Relaxed surfaces of GeCd2I6 (P-3m1)

Miller indices refer to the conventional cell with roughly a = 4.3 Å, c = 20.9 Å. A slab's termination, or an adsorbate's site, needn't be the most stable one. Unless it was free, the lattice is the bulk crystal's, which may come from another functional.

A (01-14) slab (8 Cd, 4 Ge and 24 I atoms), relaxed in r2SCAN+D4:
36
Lattice="4.2573 0 0 0 25.6524 0 0 0 29.4337" pbc="T T F"
I 0 12.012 7.24
Cd 2.129 12.232 9.144
I 0 4.819 9.43
I 2.129 14.968 10.113
I 2.129 19.374 10.112
I 2.129 23.754 10.176
Ge 0 21.313 10.258
I 0 11.412 11.197
Cd 2.129 5.055 11.334
Cd 0 14.228 12.147
I 2.129 7.805 12.264
I 0 21.426 12.994
Ge 2.129 23.756 12.95
I 0 17.064 13.115
I 0 0.102 13.158
I 0 4.268 13.393
I 2.129 13.59 14.163
Cd 0 7.104 14.312
Cd 2.129 16.428 15.122
I 0 9.943 15.27
I 2.129 19.264 16.04
I 2.129 6.469 16.318
I 2.129 23.43 16.276
I 2.129 2.107 16.439
Ge 0 25.429 16.484
I 0 15.727 17.17
Cd 2.129 9.304 17.287
Cd 0 18.478 18.1
I 2.129 12.121 18.237
Ge 2.129 2.22 19.176
I 0 4.159 19.321
I 0 8.565 19.321
I 0 25.431 19.258
I 2.129 18.714 20.004
Cd 0 11.301 20.289
I 2.129 11.521 22.193

A (01-15) slab (8 Cd, 4 Ge and 24 I atoms), relaxed in r2SCAN+D4:
36
Lattice="4.2573 0 0 -2.1287 27.9354 0 0 0 26.8114" pbc="T T F"
I 0 10.928 7.28
I 2.129 1.654 7.571
I 2.129 22.987 8.975
Cd 2.129 11.359 9.151
Ge 0 20.568 9.304
Cd 0 2.105 9.434
I 2.129 18.623 9.359
I 2.129 14.188 9.809
I 0 4.938 10.078
I 0 10.773 11.276
I 2.129 1.532 11.567
Ge 2.129 23.273 11.736
I 0 25.284 11.737
Cd 0 13.679 11.908
I 0 20.96 12.015
Cd 2.129 4.44 12.19
I 0 16.608 12.557
I 2.129 7.367 12.827
I 2.129 13.269 13.984
I 0 4.028 14.254
Cd 2.129 16.196 14.622
I 2.129 27.611 14.797
Cd 0 6.958 14.903
I 2.129 23.287 15.075
Ge 0 25.298 15.076
I 2.129 19.105 15.245
I 0 9.864 15.535
I 0 15.698 16.733
I 2.129 6.448 17.003
Cd 0 18.531 17.377
Ge 0 0.069 17.508
I 2.129 2.013 17.452
Cd 2.129 9.277 17.661
I 0 25.585 17.837
I 2.129 18.982 19.241
I 0 9.708 19.531

A (01-15) slab (12 Cd, 6 Ge and 36 I atoms), relaxed in r2SCAN+D4:
54
Lattice="4.2573 0 0 -2.1287 27.9354 0 0 0 32.3518" pbc="T T F"
I 0 10.971 7.347
I 2.129 1.8 7.364
I 2.129 22.915 8.996
Cd 0 2.191 9.242
Cd 2.129 11.393 9.22
Ge 0 20.528 9.385
I 2.129 18.584 9.476
I 2.129 14.219 9.9
I 0 5.004 9.966
I 0 10.793 11.339
I 2.129 1.556 11.356
I 0 25.282 11.7
Ge 2.129 23.251 11.776
Cd 0 13.699 11.997
Cd 2.129 4.446 12.059
I 0 20.974 12.102
I 0 16.629 12.679
I 2.129 7.354 12.772
I 0 3.978 14.116
I 2.129 13.26 14.06
I 2.129 27.652 14.609
Cd 2.129 16.182 14.74
Cd 0 6.877 14.841
Ge 0 25.459 14.875
I 2.129 23.407 15.005
I 2.129 19.104 15.439
I 0 9.782 15.545
I 0 15.72 16.807
I 2.129 6.398 16.912
I 2.129 2.096 17.346
Ge 0 0.043 17.476
Cd 0 18.625 17.51
Cd 2.129 9.32 17.612
I 0 25.786 17.743
I 0 21.525 18.235
I 2.129 12.243 18.292
I 2.129 18.148 19.579
I 0 8.873 19.673
I 0 4.528 20.249
Cd 2.129 21.056 20.293
Cd 0 11.803 20.355
Ge 2.129 2.251 20.576
I 0 0.221 20.651
I 0 14.709 21.012
I 2.129 23.947 20.996
I 0 20.498 22.386
I 2.129 11.283 22.452
I 2.129 6.918 22.876
Ge 0 4.974 22.967
Cd 2.129 14.109 23.131
Cd 0 23.311 23.11
I 2.129 2.587 23.356
I 0 14.532 25.005
I 2.129 23.702 24.988

A (01-11) slab (6 Cd, 3 Ge and 18 I atoms), relaxed in r2SCAN+D4:
27
Lattice="4.2573 0 0 -2.1287 21.3106 0 0 0 27.0807" pbc="T T F"
I 0 14.933 6.959
Cd 2.128 14.164 8.718
I 0 19.417 9.061
I 2.129 8.346 9.423
Ge 2.129 21.143 9.996
I 0 12.493 10.144
I 2.128 16.154 10.844
I 2.129 1.973 10.92
Cd 0 7.577 11.187
Cd 0 14.602 12.287
I 2.129 5.903 12.611
I 2.129 20.018 12.563
I 0 9.531 13.323
Ge 2.129 0.638 13.54
I 2.128 13.055 13.758
I 0 2.568 14.518
I 0 16.683 14.47
Cd 2.129 7.985 14.794
Cd 2.128 15.009 15.894
I 0 6.432 16.237
I 0 20.613 16.161
I 2.129 10.093 16.936
Ge 0 1.443 17.084
I 0 14.24 17.658
I 2.129 3.17 18.02
Cd 0 8.422 18.363
I 2.129 7.653 20.122

A (01-16) slab (10 Cd, 5 Ge and 30 I atoms), relaxed in r2SCAN+D4:
45
Lattice="4.2573 0 0 0 30.4946 0 0 0 30.4066" pbc="T T F"
I 2.129 6.166 7.519
I 2.129 18.061 9.034
Cd 0 6.749 9.349
I 0 30.097 9.679
I 0 9.624 9.782
Ge 2.129 27.771 10.253
I 0 25.837 10.519
Cd 0 18.627 10.87
I 0 21.5 11.309
I 2.129 6.343 11.512
Cd 2.129 9.29 11.914
I 2.129 2.19 12.2
I 2.129 12.263 12.335
Ge 0 0.144 12.461
I 2.129 28.428 12.939
I 2.129 18.204 13.031
Cd 2.129 21.154 13.439
I 2.129 24.13 13.866
I 0 9.024 14.016
Cd 0 11.988 14.447
I 0 4.759 14.844
I 0 14.949 14.871
Ge 2.129 2.675 15.203
I 0 20.895 15.535
I 0 0.591 15.563
Cd 0 23.856 15.96
I 0 26.82 16.39
I 2.129 11.713 16.54
Cd 2.129 14.689 16.967
I 2.129 17.64 17.376
I 2.129 7.416 17.468
Ge 0 5.206 17.946
I 2.129 23.581 18.071
I 2.129 3.159 18.207
Cd 2.129 26.554 18.492
I 2.129 29.501 18.895
I 0 14.344 19.098
Cd 0 17.217 19.536
I 0 10.007 19.888
Ge 2.129 8.073 20.154
I 0 26.22 20.624
I 0 5.747 20.727
Cd 0 29.095 21.057
I 2.129 17.783 21.373
I 2.129 29.678 22.888

A (20-23) slab (14 Cd, 7 Ge and 42 I atoms), relaxed in r2SCAN+D4:
63
Lattice="4.2573 0 0 2.1287 43.4112 0 0 0 28.3385" pbc="T T F"
I 2.129 13.96 7.14
I 4.257 17.762 7.214
I 2.129 28.18 8.268
Cd 4.257 12.534 8.424
Ge 2.129 18.974 8.72
I 2.129 10.397 8.983
I 4.257 35.191 8.952
I 2.129 38.999 9.086
Cd 4.257 26.711 9.517
I 2.129 6.051 10.103
I 2.129 24.581 10.064
Cd 2.129 33.727 10.192
I 4.257 20.7 10.459
Ge 4.257 40.259 10.582
I 2.129 17.038 10.664
I 4.257 31.604 10.75
I 4.257 13.377 11.196
Cd 4.257 4.561 11.326
Cd 2.129 11.304 11.816
I 2.129 2.431 11.86
Ge 4.257 18.651 12.339
I 4.257 27.55 12.286
I 2.129 41.888 12.254
I 4.257 38.244 12.524
I 4.257 9.35 12.555
Cd 2.129 25.504 12.928
I 2.129 34.591 12.974
Cd 4.257 32.558 13.602
I 4.257 23.562 13.667
I 2.129 19.85 13.948
I 4.257 5.371 14.109
I 2.129 30.525 14.229
Ge 2.129 39.654 14.169
I 4.257 16.046 14.39
Cd 2.129 3.337 14.736
I 2.129 12.334 14.671
I 4.257 1.305 15.364
Cd 4.257 10.392 15.41
I 2.129 26.546 15.784
I 4.257 41.063 15.814
Ge 2.129 17.245 16
I 2.129 8.346 16.052
I 2.129 37.419 16.085
Cd 4.257 24.592 16.523
I 4.257 33.465 16.478
Cd 2.129 31.335 17.012
I 2.129 22.518 17.143
I 2.129 4.292 17.588
I 4.257 18.858 17.674
Ge 4.257 39.048 17.756
I 2.129 15.196 17.88
Cd 4.257 2.169 18.146
I 4.257 29.845 18.236
I 4.257 11.315 18.275
Cd 2.129 9.184 18.822
I 2.129 40.308 19.253
I 2.129 0.705 19.387
I 4.257 25.499 19.355
Ge 4.257 16.922 19.619
Cd 2.129 23.362 19.914
I 4.257 7.715 20.07
I 2.129 18.134 21.125
I 4.257 21.936 21.199

A (10-13) slab (8 Cd, 4 Ge and 24 I atoms), relaxed in r2SCAN+D4:
36
Lattice="4.2573 0 0 2.1287 23.7253 0 0 0 27.9606" pbc="T T F"
I 4.257 15.303 7.175
I 2.129 3.768 7.389
Cd 4.257 2.04 8.235
I 4.257 23.554 8.187
Ge 2.129 16.26 8.862
I 4.257 10.321 9.627
I 2.129 14.022 10.449
I 4.257 6.408 10.534
Cd 2.129 8.601 10.503
I 4.257 17.664 10.858
I 4.257 2.097 11.119
Cd 4.257 23.658 11.168
I 2.129 21.581 11.392
Ge 4.257 15.301 12.358
I 2.129 8.79 13.401
Cd 4.257 6.668 13.524
I 2.129 4.598 13.782
I 4.257 12.364 13.782
I 2.129 0.22 14.179
I 2.129 16.179 14.179
Cd 2.129 21.875 14.437
I 4.257 19.753 14.559
Ge 2.129 13.242 15.603
I 4.257 6.962 16.568
I 4.257 2.72 16.841
Cd 2.129 4.885 16.793
I 2.129 10.878 17.102
I 2.129 22.135 17.427
I 4.257 14.521 17.511
Cd 4.257 19.942 17.458
I 2.129 18.222 18.334
Ge 4.257 12.282 19.098
Cd 4.257 2.777 19.725
I 2.129 4.989 19.773
I 2.129 1.05 20.572
I 2.129 13.24 20.786

A (10-11) slab (6 Cd, 3 Ge and 18 I atoms), relaxed in r2SCAN+D4:
27
Lattice="4.2573 0 0 2.1287 21.3106 0 0 0 24.6651" pbc="T T F"
I 4.257 18.317 7.325
I 4.257 7.462 7.448
I 2.129 14.484 7.471
Ge 2.129 19.701 8.707
Cd 2.129 6.1 8.813
Cd 4.257 13.141 8.842
I 4.257 4.029 9.542
I 2.129 11.077 9.591
I 2.129 0.155 10.24
I 2.129 17.857 10.811
I 2.129 7.166 11.508
I 4.257 14.252 11.534
Cd 4.257 5.2 12.321
Cd 2.129 12.283 12.344
Ge 4.257 19.397 12.333
I 2.129 3.231 13.131
I 4.257 10.317 13.157
I 2.129 20.937 13.854
I 4.257 17.329 14.425
I 4.257 6.407 15.074
I 2.129 13.454 15.123
Cd 2.129 4.342 15.823
Cd 4.257 11.383 15.852
Ge 2.129 19.093 15.958
I 4.257 2.999 17.194
I 2.129 10.021 17.217
I 4.257 20.477 17.341
